Relaxed crystal structures

Lu3ZnP3S (R3m), relaxed in r2SCAN+rVV10:
{"group": "R3m", "cell": {"a": 3.889, "c": 37.753}, "sites": [["Lu", "3a", 0, 0, 0.7059], ["Lu", "3a", 0, 0, 0.1241], ["Lu", "3a", 0, 0, 0.542], ["Zn", "3a", 0, 0, 0.9407], ["P", "3a", 0, 0, 0.4155], ["P", "3a", 0, 0, 0.8331], ["P", "3a", 0, 0, 0.2517], ["S", "3a", 0, 0, 0.002]]}

Lu2ZnP2S (R3m), relaxed in r2SCAN+rVV10:
{"group": "R3m", "cell": {"a": 3.888, "c": 28.223}, "sites": [["Lu", "3a", 0, 0, 0.3832], ["Lu", "3a", 0, 0, 0.1638], ["Zn", "3a", 0, 0, 0.918], ["P", "3a", 0, 0, 0.774], ["P", "3a", 0, 0, 0.5549], ["S", "3a", 0, 0, 0]]}

Lu3Zn2P3S2 (R3m), relaxed in r2SCAN+rVV10:
{"group": "R3m", "cell": {"a": 3.886, "c": 46.934}, "sites": [["Lu", "3a", 0, 0, 0.3634], ["Lu", "3a", 0, 0, 0.0986], ["Lu", "3a", 0, 0, 0.2308], ["Zn", "3a", 0, 0, 0.8179], ["Zn", "3a", 0, 0, 0.9507], ["P", "3a", 0, 0, 0.7314], ["P", "3a", 0, 0, 0.4667], ["P", "3a", 0, 0, 0.5994], ["S", "3a", 0, 0, 0.0001], ["S", "3a", 0, 0, 0.8673]]}

Lu3Zn2P3S2 (R3m), no spin, relaxed in r2SCAN+rVV10:
{"group": "R3m", "cell": {"a": 3.882, "c": 47.33}, "sites": [["Lu", "3a", 0, 0, 0.3628], ["Lu", "3a", 0, 0, 0.4341], ["Lu", "3a", 0, 0, 0.2316], ["Zn", "3a", 0, 0, 0.8193], ["Zn", "3a", 0, 0, 0.9511], ["P", "3a", 0, 0, 0.7321], ["P", "3a", 0, 0, 0.1348], ["P", "3a", 0, 0, 0.5999], ["S", "3a", 0, 0, 0.0001], ["S", "3a", 0, 0, 0.8683]]}

Lu3Zn2P3S2 (R-3m), relaxed in r2SCAN+rVV10:
{"group": "R-3m", "cell": {"a": 3.886, "c": 46.886}, "sites": [["Lu", "3a", 0, 0, 0], ["Lu", "6c", 0, 0, 0.1325], ["Zn", "6c", 0, 0, 0.4132], ["P", "6c", 0, 0, 0.7646], ["P", "3b", 0, 0, 0.5], ["S", "6c", 0, 0, 0.3639]]}
